Relaxed structures from a DFT study of Mg on Mo's site in free-standing monolayer 2H-MoS2

They can include metastable forms and reference structures, such as a clean host or a free molecule. Learned potentials proposed many of the starting structures, and made any amorphous part.

A slab (MgMo35S72, charge -2, net moment 2 μB), relaxed in r2SCAN+rVV10:
108
Lattice="19.0338 0 0 -9.5169 16.4837 0 0 0 19" pbc="T T F"
S 6.34 1.826 7.941
S 9.519 1.827 7.946
S -0.002 1.967 7.927
S -1.595 4.644 7.936
S 1.591 4.648 7.93
S 4.752 4.575 7.942
S 7.929 4.574 7.944
S 11.106 4.573 7.948
S -3.175 7.344 7.942
S 3.173 7.347 7.939
S 6.342 7.324 7.944
S 9.517 7.321 7.945
S 12.691 7.321 7.947
S -0.001 7.36 7.939
S -4.749 10.067 7.939
S -1.582 10.08 7.94
S 1.583 10.081 7.941
S 4.748 10.071 7.942
S 7.926 10.068 7.948
S 11.105 10.066 7.946
S -6.322 12.792 7.941
S -3.154 12.807 7.938
S 0.002 12.816 7.941
S 3.156 12.809 7.944
S 6.319 12.794 7.948
S 9.514 12.815 7.95
S -7.837 15.52 7.927
S -4.707 15.54 7.93
S 4.709 15.542 7.943
S 7.836 15.522 7.938
S -1.572 15.558 7.94
S 1.576 15.559 7.945
S 3.138 1.812 7.966
S 12.694 1.825 7.951
S 15.889 1.813 7.974
S 14.28 4.573 7.951
Mg 0.003 0.004 9.5
Mo 4.75 2.74 9.494
Mo 7.928 2.741 9.497
Mo 11.104 2.742 9.503
Mo 14.281 2.74 9.506
Mo -1.587 2.85 9.503
Mo 1.582 2.854 9.497
Mo -3.178 5.526 9.502
Mo 0 5.546 9.499
Mo 3.177 5.526 9.496
Mo 6.34 5.491 9.496
Mo 9.516 5.489 9.499
Mo 12.692 5.491 9.503
Mo -4.757 8.246 9.501
Mo 4.755 8.247 9.499
Mo 7.928 8.235 9.499
Mo 11.104 8.235 9.5
Mo -1.587 8.26 9.5
Mo 1.586 8.261 9.499
Mo -6.325 10.971 9.499
Mo -3.163 10.984 9.499
Mo 0 10.991 9.501
Mo 3.163 10.984 9.503
Mo 6.324 10.972 9.503
Mo 9.516 10.981 9.501
Mo -4.728 13.716 9.496
Mo -1.577 13.727 9.499
Mo 1.577 13.727 9.504
Mo 4.728 13.716 9.507
Mo 7.906 13.683 9.505
Mo 11.126 13.682 9.498
Mo -6.279 16.416 9.495
Mo 6.281 16.421 9.507
Mo -3.149 16.472 9.495
Mo 0 16.477 9.501
Mo 3.148 16.472 9.506
S 3.14 1.812 11.024
S 6.337 1.826 11.05
S 15.892 1.815 11.037
S 4.752 4.573 11.049
S 9.514 1.828 11.055
S 12.692 1.827 11.06
S 0.003 1.968 11.073
S -1.592 4.646 11.067
S 1.593 4.647 11.064
S 7.926 4.574 11.051
S 11.103 4.575 11.055
S 14.28 4.576 11.057
S -3.174 7.346 11.06
S 3.174 7.344 11.057
S 6.342 7.321 11.052
S 9.516 7.321 11.054
S 12.69 7.323 11.055
S 0 7.36 11.06
S -4.749 10.069 11.059
S -1.583 10.08 11.06
S 1.581 10.079 11.061
S 4.748 10.067 11.062
S 7.927 10.066 11.055
S 11.107 10.067 11.053
S -6.32 12.793 11.054
S -3.156 12.808 11.058
S -0.002 12.815 11.061
S 3.154 12.807 11.065
S 6.321 12.792 11.062
S 9.519 12.814 11.053
S -7.832 15.521 11.068
S -4.707 15.541 11.06
S 4.708 15.542 11.071
S 7.841 15.522 11.072
S -1.576 15.559 11.057
S 1.572 15.559 11.062

A slab (MgMo35S72, charge -2), relaxed in HSE06:
108
Lattice="18.902 0 0 -9.451 16.3696 0 0 0 19" pbc="T T F"
S 0.001 1.971 7.946
S -1.587 4.61 7.948
S 1.587 4.61 7.948
S -3.151 7.293 7.949
S 0 7.305 7.946
S 3.151 7.293 7.948
S -4.711 9.994 7.948
S -1.57 10.007 7.948
S 1.569 10.007 7.948
S 4.71 9.994 7.948
S -6.254 12.691 7.949
S -3.126 12.718 7.947
S 0 12.725 7.948
S 3.125 12.717 7.946
S 6.252 12.69 7.948
S -7.746 15.385 7.947
S -4.666 15.44 7.949
S 4.665 15.439 7.948
S 7.745 15.384 7.946
S -1.56 15.452 7.948
S 1.56 15.452 7.948
S 3.133 1.808 7.969
S 6.301 1.818 7.954
S 9.452 1.818 7.954
S 12.603 1.818 7.954
S 15.773 1.807 7.97
S 4.725 4.547 7.954
S 7.876 4.547 7.954
S 11.027 4.547 7.954
S 14.178 4.546 7.954
S 6.3 7.275 7.954
S 9.451 7.275 7.954
S 12.602 7.275 7.954
S 7.875 10.003 7.954
S 11.027 10.003 7.954
S 9.451 12.752 7.969
Mg 0 0 9.498
Mo 4.724 2.727 9.5
Mo 7.877 2.728 9.5
Mo 11.027 2.728 9.5
Mo 14.18 2.726 9.5
Mo -1.574 2.814 9.499
Mo 1.578 2.814 9.499
Mo -3.159 5.489 9.5
Mo 0 5.507 9.5
Mo 3.159 5.489 9.5
Mo 6.301 5.457 9.5
Mo 9.452 5.456 9.5
Mo 12.602 5.457 9.5
Mo -4.721 8.187 9.5
Mo -1.574 8.2 9.5
Mo 1.574 8.2 9.5
Mo 4.721 8.187 9.5
Mo 7.876 8.184 9.5
Mo 11.027 8.184 9.5
Mo -6.277 10.889 9.5
Mo -3.137 10.907 9.5
Mo 0 10.913 9.5
Mo 3.136 10.907 9.5
Mo 6.277 10.889 9.5
Mo 9.451 10.915 9.5
Mo -7.805 13.596 9.499
Mo -4.683 13.617 9.5
Mo -1.563 13.633 9.5
Mo 1.562 13.632 9.5
Mo 4.682 13.616 9.499
Mo 7.803 13.596 9.499
Mo -6.226 16.33 9.5
Mo 6.227 16.326 9.499
Mo -3.118 16.361 9.5
Mo 0 16.364 9.5
Mo 3.118 16.361 9.5
S 3.132 1.808 11.029
S 6.301 1.818 11.046
S 9.452 1.818 11.046
S 12.603 1.818 11.046
S 15.773 1.806 11.028
S 4.725 4.547 11.045
S 7.876 4.547 11.046
S 11.027 4.546 11.046
S 14.178 4.546 11.046
S 6.3 7.275 11.046
S 9.451 7.275 11.046
S 12.602 7.275 11.047
S 7.875 10.004 11.045
S 11.026 10.004 11.046
S 9.451 12.753 11.029
S 0.001 1.971 11.051
S -1.587 4.61 11.051
S 1.588 4.609 11.051
S -3.151 7.293 11.052
S 0 7.304 11.054
S 3.151 7.293 11.052
S -4.711 9.994 11.052
S -1.57 10.007 11.053
S 1.569 10.007 11.052
S 4.711 9.994 11.052
S -6.254 12.691 11.051
S -3.126 12.718 11.054
S 0 12.726 11.053
S 3.125 12.717 11.054
S 6.253 12.69 11.051
S -7.747 15.386 11.051
S -4.667 15.44 11.051
S 4.666 15.439 11.051
S 7.745 15.384 11.051
S -1.56 15.452 11.052
S 1.56 15.452 11.052

A slab (MgMo35S72, charge -2, net moment 2 μB), relaxed in HSE06:
108
Lattice="18.902 0 0 -9.451 16.3696 0 0 0 19" pbc="T T F"
S 0.001 1.965 7.935
S -1.581 4.619 7.941
S 1.582 4.621 7.94
S -3.152 7.297 7.95
S 0 7.313 7.947
S 3.153 7.297 7.95
S -4.715 9.999 7.948
S -1.571 10.012 7.948
S 1.572 10.012 7.948
S 4.716 10 7.948
S -3.133 12.719 7.948
S 0 12.728 7.948
S 3.134 12.72 7.949
S -7.774 15.41 7.935
S -4.673 15.432 7.943
S 4.675 15.433 7.944
S 7.776 15.41 7.936
S 3.119 1.799 7.981
S 6.296 1.815 7.954
S 9.451 1.816 7.954
S 12.606 1.815 7.954
S 15.782 1.799 7.98
S 4.72 4.544 7.955
S 7.874 4.543 7.955
S 11.028 4.543 7.955
S 14.182 4.544 7.955
S 6.299 7.271 7.954
S 9.451 7.27 7.954
S 12.604 7.271 7.954
S 7.871 9.995 7.955
S 11.031 9.995 7.955
S -6.278 12.703 7.952
S 6.279 12.703 7.952
S 9.451 12.72 7.957
S -1.563 15.452 7.95
S 1.564 15.452 7.95
Mo 4.72 2.723 9.5
Mo 7.874 2.723 9.5
Mo 11.028 2.724 9.501
Mo 14.182 2.723 9.501
Mo -1.575 2.84 9.5
Mo 1.574 2.843 9.5
Mo -3.156 5.491 9.5
Mo 0 5.513 9.5
Mo 3.156 5.491 9.5
Mo 6.297 5.453 9.5
Mo 9.451 5.451 9.5
Mo 12.605 5.453 9.501
Mo -4.723 8.19 9.5
Mo -1.575 8.206 9.5
Mo 1.575 8.206 9.5
Mo 4.723 8.191 9.5
Mo 7.874 8.176 9.5
Mo 11.028 8.176 9.5
Mo -6.28 10.895 9.5
Mo -3.141 10.909 9.5
Mo 0 10.917 9.5
Mo 3.141 10.909 9.5
Mo 6.281 10.895 9.5
Mo 9.451 10.9 9.5
Mo -4.695 13.621 9.5
Mo -1.565 13.633 9.5
Mo 1.566 13.633 9.5
Mo 4.695 13.621 9.5
Mo 7.857 13.581 9.5
Mo 11.045 13.58 9.5
Mo -6.231 16.301 9.5
Mo 6.234 16.304 9.5
Mg -9.449 16.367 9.499
Mo -3.126 16.359 9.5
Mo 0 16.364 9.5
Mo 3.127 16.359 9.501
S 3.119 1.799 11.02
S 6.296 1.815 11.046
S 9.451 1.816 11.047
S 12.606 1.815 11.047
S 15.782 1.799 11.021
S 4.72 4.543 11.045
S 7.874 4.543 11.046
S 11.028 4.543 11.046
S 14.182 4.544 11.045
S 6.299 7.271 11.046
S 9.451 7.27 11.047
S 12.604 7.271 11.046
S 7.871 9.995 11.046
S 11.031 9.995 11.045
S -6.278 12.703 11.048
S 6.279 12.703 11.049
S 9.451 12.72 11.044
S 0.002 1.964 11.065
S -1.581 4.619 11.06
S 1.582 4.621 11.06
S -3.152 7.297 11.051
S 0 7.313 11.054
S 3.153 7.297 11.051
S -4.715 9.999 11.052
S -1.571 10.012 11.052
S 1.572 10.012 11.052
S 4.716 10 11.052
S -3.134 12.719 11.052
S 0 12.728 11.052
S 3.134 12.72 11.052
S -7.774 15.41 11.065
S -4.673 15.432 11.057
S 4.675 15.433 11.057
S 7.777 15.41 11.064
S -1.563 15.452 11.05
S 1.564 15.452 11.051

A slab (MgMo35S72, charge -2), relaxed in HSE06:
108
Lattice="18.902 0 0 -9.451 16.3696 0 0 0 19" pbc="T T F"
S 0 1.963 7.94
S -1.583 4.616 7.944
S 1.584 4.616 7.944
S -3.152 7.295 7.948
S 0 7.31 7.946
S 3.152 7.295 7.949
S -4.713 9.997 7.948
S -1.57 10.01 7.947
S 1.571 10.01 7.948
S 4.713 9.997 7.948
S -6.267 12.698 7.95
S -3.13 12.719 7.947
S 0 12.727 7.947
S 3.13 12.719 7.947
S 6.267 12.697 7.95
S -7.761 15.4 7.94
S -4.669 15.435 7.946
S 4.67 15.435 7.945
S 7.762 15.4 7.94
S -1.561 15.452 7.949
S 1.561 15.452 7.949
S 3.125 1.801 7.977
S 6.298 1.817 7.954
S 9.451 1.818 7.953
S 12.604 1.817 7.953
S 15.777 1.801 7.975
S 4.722 4.545 7.955
S 7.875 4.545 7.954
S 11.027 4.545 7.954
S 14.18 4.545 7.954
S 6.299 7.273 7.954
S 9.451 7.273 7.954
S 12.603 7.273 7.954
S 7.873 9.999 7.955
S 11.03 9.999 7.955
S 9.451 12.734 7.962
Mo 4.721 2.725 9.5
Mo 7.875 2.726 9.5
Mo 11.027 2.726 9.5
Mo 14.18 2.725 9.5
Mo -1.576 2.829 9.5
Mo 1.575 2.83 9.5
Mo -3.158 5.49 9.5
Mo 0 5.511 9.5
Mo 3.158 5.49 9.5
Mo 6.299 5.455 9.5
Mo 9.451 5.454 9.5
Mo 12.603 5.455 9.5
Mo -4.722 8.189 9.5
Mo -1.575 8.204 9.5
Mo 1.575 8.204 9.5
Mo 4.722 8.189 9.5
Mo 7.874 8.18 9.5
Mo 11.028 8.18 9.5
Mo -6.278 10.892 9.5
Mo -3.139 10.908 9.5
Mo 0 10.915 9.5
Mo 3.139 10.908 9.5
Mo 6.278 10.892 9.5
Mo 9.451 10.907 9.5
Mo -7.833 13.586 9.5
Mo -4.688 13.619 9.5
Mo -1.564 13.633 9.5
Mo 1.564 13.633 9.5
Mo 4.689 13.619 9.5
Mo 7.833 13.587 9.5
Mo -6.229 16.312 9.5
Mo 6.23 16.313 9.499
Mo -3.122 16.36 9.5
Mo 0 16.365 9.5
Mo 3.122 16.361 9.499
Mg 9.452 16.364 9.5
S 3.125 1.801 11.024
S 6.298 1.817 11.046
S 9.451 1.818 11.046
S 12.604 1.817 11.046
S 15.776 1.801 11.024
S 4.722 4.545 11.046
S 7.875 4.545 11.046
S 11.027 4.545 11.045
S 14.18 4.545 11.045
S 6.299 7.273 11.046
S 9.451 7.273 11.046
S 12.603 7.273 11.046
S 7.873 9.999 11.045
S 11.03 9.999 11.045
S 9.451 12.734 11.038
S 0 1.963 11.06
S -1.583 4.616 11.056
S 1.583 4.617 11.056
S -3.152 7.295 11.051
S 0 7.31 11.053
S 3.152 7.296 11.051
S -4.713 9.997 11.052
S -1.57 10.01 11.052
S 1.571 10.01 11.052
S 4.713 9.997 11.052
S -6.266 12.698 11.05
S -3.129 12.718 11.053
S 0 12.727 11.052
S 3.13 12.719 11.052
S 6.267 12.698 11.05
S -7.761 15.4 11.06
S -4.669 15.435 11.054
S 4.67 15.435 11.054
S 7.761 15.4 11.06
S -1.561 15.452 11.051
S 1.562 15.452 11.05

A slab (MgMo35S72, charge +2), relaxed in rev-vdW-DF2:
108
Lattice="19.0201 0 0 -9.5101 16.4719 0 0 0 19" pbc="T T F"
S 3.158 1.823 7.939
S 6.346 1.838 7.926
S 9.511 1.836 7.927
S 12.675 1.837 7.929
S 15.861 1.823 7.942
S 0 1.971 7.912
S -1.603 4.634 7.927
S 1.602 4.634 7.926
S 4.765 4.576 7.925
S 7.929 4.577 7.927
S 11.092 4.577 7.928
S 14.255 4.576 7.928
S -3.176 7.334 7.925
S 0 7.342 7.922
S 3.177 7.335 7.925
S 6.346 7.318 7.926
S 9.51 7.317 7.928
S 12.674 7.317 7.926
S -4.747 10.054 7.926
S -1.582 10.068 7.926
S 1.583 10.068 7.926
S 4.747 10.055 7.927
S 7.929 10.058 7.928
S 11.091 10.057 7.927
S -6.297 12.766 7.928
S -3.151 12.801 7.923
S 0.001 12.809 7.927
S 3.152 12.801 7.925
S 6.297 12.768 7.931
S 9.509 12.825 7.942
S -7.802 15.485 7.912
S -4.695 15.542 7.927
S 4.695 15.542 7.931
S 7.802 15.486 7.915
S -1.569 15.555 7.926
S 1.571 15.555 7.928
Mg 0 0 9.496
Mo 6.368 0.008 9.498
Mo 9.51 0.006 9.5
Mo 12.652 0.008 9.502
Mo 4.755 2.745 9.497
Mo 7.929 2.748 9.498
Mo 11.092 2.749 9.5
Mo 14.265 2.745 9.501
Mo -1.585 2.824 9.5
Mo 1.585 2.824 9.498
Mo 0 5.527 9.498
Mo 3.191 5.511 9.497
Mo 6.345 5.492 9.497
Mo 9.51 5.491 9.499
Mo 12.676 5.492 9.499
Mo 15.829 5.511 9.499
Mo -1.586 8.243 9.498
Mo 1.586 8.243 9.498
Mo 4.76 8.233 9.498
Mo 7.926 8.231 9.499
Mo 11.094 8.231 9.499
Mo 14.26 8.233 9.499
Mo -3.164 10.976 9.498
Mo 0 10.981 9.499
Mo 3.164 10.976 9.5
Mo 6.333 10.953 9.501
Mo 9.51 10.982 9.5
Mo 12.687 10.952 9.499
Mo -7.857 13.687 9.5
Mo -4.724 13.709 9.499
Mo -1.578 13.724 9.499
Mo 1.578 13.724 9.501
Mo 4.724 13.709 9.503
Mo 7.857 13.687 9.503
Mo -6.272 16.432 9.499
Mo 6.272 16.433 9.502
S 3.159 1.824 11.057
S 6.346 1.838 11.07
S 9.509 1.837 11.072
S 12.674 1.839 11.074
S 15.862 1.824 11.061
S 0.001 1.971 11.085
S -1.602 4.636 11.071
S 1.603 4.635 11.069
S 4.765 4.576 11.07
S 7.928 4.578 11.069
S 11.091 4.578 11.071
S 14.255 4.577 11.072
S -3.176 7.334 11.072
S 0 7.342 11.074
S 3.176 7.334 11.071
S 6.345 7.317 11.071
S 9.51 7.316 11.07
S 12.675 7.318 11.071
S -4.746 10.054 11.072
S -1.583 10.067 11.071
S 1.582 10.067 11.072
S 4.746 10.053 11.073
S 7.929 10.056 11.072
S 11.092 10.057 11.072
S -6.297 12.767 11.071
S -3.151 12.8 11.075
S -0.001 12.808 11.072
S 3.151 12.8 11.077
S 6.297 12.766 11.074
S 9.511 12.824 11.06
S -7.801 15.487 11.086
S -4.694 15.542 11.07
S 4.695 15.542 11.074
S 7.805 15.487 11.088
S -1.571 15.556 11.072
S 1.569 15.555 11.074

A slab (MgMo80S162, charge +2), relaxed in r2SCAN+rVV10:
243
Lattice="28.5506 0 0 -14.2753 24.7256 0 0 0 19" pbc="T T F"
S 6.355 1.841 7.939
S 9.527 1.838 7.939
S 12.692 1.835 7.94
S 15.858 1.835 7.94
S 19.025 1.835 7.941
S 22.196 1.84 7.943
S -0.001 1.975 7.928
S -1.605 4.649 7.94
S 1.605 4.649 7.938
S 4.772 4.583 7.939
S 7.941 4.584 7.941
S 11.108 4.583 7.94
S 14.275 4.582 7.939
S 17.442 4.583 7.94
S 20.61 4.584 7.942
S 23.779 4.582 7.941
S 6.353 7.332 7.941
S 9.523 7.329 7.94
S 12.691 7.327 7.939
S 15.859 7.327 7.939
S 19.028 7.329 7.94
S 22.198 7.332 7.941
S -3.185 7.351 7.94
S 0 7.361 7.937
S 3.185 7.352 7.94
S -4.765 10.082 7.94
S -1.59 10.087 7.941
S 1.59 10.087 7.941
S 4.765 10.082 7.94
S 7.936 10.074 7.94
S 11.106 10.072 7.939
S 14.275 10.071 7.939
S 17.445 10.072 7.939
S 20.615 10.074 7.94
S -6.346 12.82 7.94
S -3.174 12.825 7.941
S 0 12.826 7.941
S 3.174 12.825 7.941
S 6.346 12.82 7.94
S 9.519 12.816 7.94
S 12.69 12.814 7.94
S 15.861 12.814 7.94
S 19.032 12.816 7.94
S -7.926 15.558 7.94
S -4.756 15.565 7.941
S -1.585 15.568 7.941
S 1.585 15.568 7.941
S 4.756 15.565 7.941
S 7.926 15.558 7.94
S 11.104 15.557 7.939
S 14.275 15.557 7.942
S 17.446 15.556 7.939
S -9.501 18.292 7.941
S -6.333 18.306 7.939
S -3.168 18.313 7.941
S 0 18.314 7.941
S 3.168 18.313 7.941
S 6.334 18.306 7.939
S 9.502 18.292 7.942
S 12.692 18.302 7.942
S 15.858 18.302 7.941
S -11.051 21.011 7.94
S -7.901 21.045 7.938
S 7.901 21.046 7.94
S 11.051 21.012 7.943
S -4.744 21.058 7.94
S -1.582 21.062 7.941
S 1.582 21.062 7.941
S 4.745 21.059 7.941
S -12.563 23.736 7.928
S 12.563 23.738 7.931
S -9.446 23.791 7.939
S -6.316 23.808 7.941
S -3.161 23.811 7.94
S 0 23.811 7.94
S 3.161 23.811 7.94
S 6.317 23.808 7.943
S 9.447 23.791 7.943
S 3.157 1.823 7.956
S 25.392 1.823 7.959
S 14.274 21.08 7.959
Mg 0 0 9.501
Mo 6.381 0.006 9.498
Mo 9.534 0.005 9.499
Mo 12.694 0.003 9.498
Mo 15.857 0.003 9.498
Mo 19.017 0.003 9.498
Mo 22.17 0.006 9.501
Mo 4.761 2.748 9.497
Mo 23.79 2.749 9.5
Mo -1.584 2.842 9.499
Mo 1.584 2.842 9.498
Mo 7.941 2.752 9.498
Mo 11.109 2.752 9.498
Mo 14.275 2.752 9.497
Mo 17.442 2.752 9.498
Mo 20.61 2.752 9.499
Mo 0 5.54 9.497
Mo 3.196 5.522 9.497
Mo 6.354 5.501 9.497
Mo 9.525 5.499 9.497
Mo 12.692 5.498 9.497
Mo 15.859 5.498 9.497
Mo 19.026 5.499 9.497
Mo 22.197 5.501 9.499
Mo 25.355 5.522 9.498
Mo 7.938 8.244 9.498
Mo 11.107 8.243 9.497
Mo 14.275 8.242 9.497
Mo 17.444 8.243 9.497
Mo 20.613 8.244 9.498
Mo -1.591 8.261 9.498
Mo 1.591 8.261 9.498
Mo 4.769 8.255 9.498
Mo 23.781 8.255 9.498
Mo -3.177 10.996 9.498
Mo 0 10.997 9.498
Mo 3.177 10.996 9.498
Mo 6.35 10.992 9.498
Mo 9.521 10.987 9.497
Mo 12.69 10.985 9.497
Mo 15.86 10.985 9.497
Mo 19.03 10.987 9.497
Mo 22.201 10.992 9.498
Mo -4.76 13.736 9.498
Mo -1.587 13.739 9.498
Mo 1.587 13.739 9.498
Mo 4.76 13.736 9.498
Mo 7.931 13.731 9.498
Mo 11.104 13.729 9.498
Mo 14.275 13.727 9.497
Mo 17.446 13.729 9.498
Mo 20.619 13.731 9.498
Mo -6.341 16.477 9.498
Mo -3.171 16.482 9.498
Mo 0 16.484 9.498
Mo 3.171 16.482 9.498
Mo 6.341 16.477 9.498
Mo 9.513 16.466 9.498
Mo 12.688 16.473 9.498
Mo 15.863 16.473 9.498
Mo 19.038 16.466 9.498
Mo -7.916 19.217 9.498
Mo -4.752 19.227 9.498
Mo -1.584 19.23 9.498
Mo 1.584 19.23 9.498
Mo 4.752 19.227 9.498
Mo 7.916 19.217 9.499
Mo 11.091 19.197 9.5
Mo 14.275 19.228 9.5
Mo 17.46 19.197 9.499
Mo -12.606 21.933 9.499
Mo 12.606 21.933 9.502
Mo -9.478 21.956 9.498
Mo -6.325 21.972 9.499
Mo -3.164 21.979 9.498
Mo 0 21.98 9.498
Mo 3.164 21.979 9.498
Mo 6.325 21.972 9.5
Mo 9.478 21.956 9.502
Mo -11.022 24.676 9.498
Mo 11.022 24.677 9.501
S 3.158 1.824 11.038
S 25.393 1.824 11.042
S 14.276 21.079 11.041
S 6.355 1.841 11.055
S 9.526 1.839 11.057
S 12.693 1.836 11.055
S 15.858 1.836 11.055
S 19.024 1.836 11.055
S 22.195 1.842 11.059
S 0.001 1.977 11.07
S 1.605 4.649 11.056
S 4.772 4.583 11.055
S 7.941 4.585 11.054
S 11.109 4.583 11.055
S 14.275 4.582 11.055
S 17.442 4.583 11.055
S 20.609 4.585 11.054
S 23.779 4.584 11.057
S -1.604 4.65 11.057
S 6.353 7.333 11.055
S 9.523 7.329 11.055
S 12.691 7.327 11.055
S 15.859 7.327 11.055
S 19.027 7.329 11.055
S 22.198 7.333 11.055
S -3.185 7.352 11.056
S 0 7.361 11.058
S 3.185 7.351 11.055
S -4.765 10.083 11.056
S -1.59 10.088 11.055
S 1.59 10.088 11.055
S 4.765 10.083 11.056
S 7.936 10.074 11.055
S 11.106 10.072 11.055
S 14.275 10.071 11.055
S 17.445 10.072 11.055
S 20.615 10.074 11.055
S -6.346 12.82 11.056
S -3.174 12.825 11.055
S 0 12.826 11.055
S 3.174 12.825 11.055
S 6.346 12.82 11.056
S 9.519 12.816 11.055
S 12.69 12.814 11.055
S 15.861 12.814 11.055
S 19.032 12.816 11.055
S -7.926 15.558 11.056
S -4.756 15.565 11.055
S -1.585 15.568 11.055
S 1.585 15.568 11.055
S 4.756 15.565 11.055
S 7.926 15.558 11.056
S 11.104 15.556 11.056
S 14.275 15.556 11.054
S 17.447 15.556 11.057
S -9.501 18.291 11.056
S -6.333 18.305 11.057
S -3.168 18.312 11.055
S 0 18.314 11.055
S 3.168 18.312 11.055
S 6.333 18.305 11.057
S 9.501 18.29 11.057
S 12.692 18.301 11.057
S 15.859 18.301 11.057
S -11.051 21.011 11.057
S -7.901 21.045 11.058
S 7.9 21.044 11.061
S 11.051 21.01 11.06
S -4.745 21.057 11.057
S -1.582 21.062 11.055
S 1.582 21.062 11.055
S 4.744 21.059 11.055
S -12.561 23.737 11.07
S 12.565 23.738 11.072
S -9.445 23.791 11.057
S -6.316 23.808 11.056
S -3.161 23.811 11.056
S 0 23.811 11.056
S 3.161 23.811 11.056
S 6.315 23.808 11.058
S 9.447 23.791 11.061

A slab (MgMo35S72, charge +1, net moment 1 μB), relaxed in rev-vdW-DF2:
108
Lattice="19.0201 0 0 -9.5101 16.4719 0 0 0 19" pbc="T T F"
S 3.175 1.832 7.934
S 6.35 1.837 7.927
S 9.512 1.835 7.928
S 12.679 1.837 7.931
S 15.865 1.812 7.946
S -0.004 1.955 7.917
S -1.599 4.632 7.927
S 1.602 4.622 7.93
S 4.766 4.581 7.927
S 7.931 4.579 7.928
S 11.094 4.577 7.929
S 14.26 4.576 7.927
S -3.175 7.333 7.927
S 0 7.341 7.924
S 3.174 7.332 7.925
S 6.345 7.32 7.928
S 9.511 7.319 7.929
S 12.677 7.319 7.928
S -4.747 10.056 7.927
S -1.583 10.067 7.927
S 1.58 10.066 7.927
S 4.743 10.053 7.927
S 7.93 10.062 7.93
S 11.092 10.062 7.927
S -6.296 12.77 7.926
S -3.152 12.802 7.924
S -0.003 12.808 7.927
S 3.146 12.798 7.926
S 6.288 12.763 7.926
S 9.502 12.836 7.947
S -7.818 15.489 7.916
S -4.706 15.548 7.93
S 4.687 15.536 7.927
S 7.781 15.473 7.911
S -1.573 15.555 7.926
S 1.568 15.554 7.927
Mo 6.368 0.005 9.498
Mo 9.508 0.004 9.499
Mo 12.649 0.003 9.501
Mo 11.094 2.748 9.499
Mo 14.27 2.747 9.5
Mo -1.567 2.823 9.499
Mo 1.602 2.802 9.498
Mo 4.763 2.751 9.498
Mo 7.931 2.75 9.498
Mo 0 5.525 9.498
Mo 3.188 5.512 9.498
Mo 6.347 5.493 9.498
Mo 9.512 5.492 9.498
Mo 12.679 5.491 9.499
Mo 15.833 5.51 9.499
Mo -1.585 8.244 9.498
Mo 1.585 8.242 9.498
Mo 4.757 8.233 9.498
Mo 7.927 8.234 9.498
Mo 11.095 8.235 9.499
Mo 14.262 8.234 9.499
Mo -3.163 10.977 9.498
Mo -0.001 10.98 9.499
Mo 3.16 10.973 9.499
Mo 6.327 10.953 9.499
Mo 9.513 10.985 9.499
Mo 12.688 10.957 9.499
Mo -7.846 13.703 9.498
Mo -4.725 13.709 9.498
Mo -1.579 13.724 9.499
Mo 1.573 13.722 9.5
Mo 4.718 13.705 9.5
Mo 7.84 13.679 9.501
Mo 6.258 16.426 9.499
Mo -6.281 16.459 9.499
Mg 9.498 16.463 9.498
S 3.175 1.833 11.062
S 6.35 1.837 11.069
S 9.511 1.836 11.07
S 12.679 1.838 11.069
S 15.866 1.813 11.053
S -0.003 1.955 11.08
S -1.598 4.633 11.071
S 1.602 4.622 11.066
S 4.766 4.581 11.069
S 7.93 4.579 11.068
S 11.094 4.578 11.069
S 14.26 4.577 11.071
S -3.175 7.333 11.07
S 0 7.341 11.073
S 3.174 7.332 11.071
S 6.345 7.319 11.069
S 9.511 7.319 11.068
S 12.677 7.319 11.069
S -4.747 10.056 11.07
S -1.583 10.067 11.071
S 1.58 10.065 11.071
S 4.743 10.051 11.071
S 7.931 10.062 11.068
S 11.093 10.062 11.07
S -6.296 12.771 11.071
S -3.153 12.802 11.073
S -0.004 12.807 11.071
S 3.145 12.797 11.074
S 6.288 12.762 11.074
S 9.503 12.836 11.052
S -7.816 15.489 11.08
S -4.705 15.548 11.066
S 4.688 15.537 11.073
S 7.783 15.473 11.089
S -1.574 15.555 11.072
S 1.567 15.554 11.072
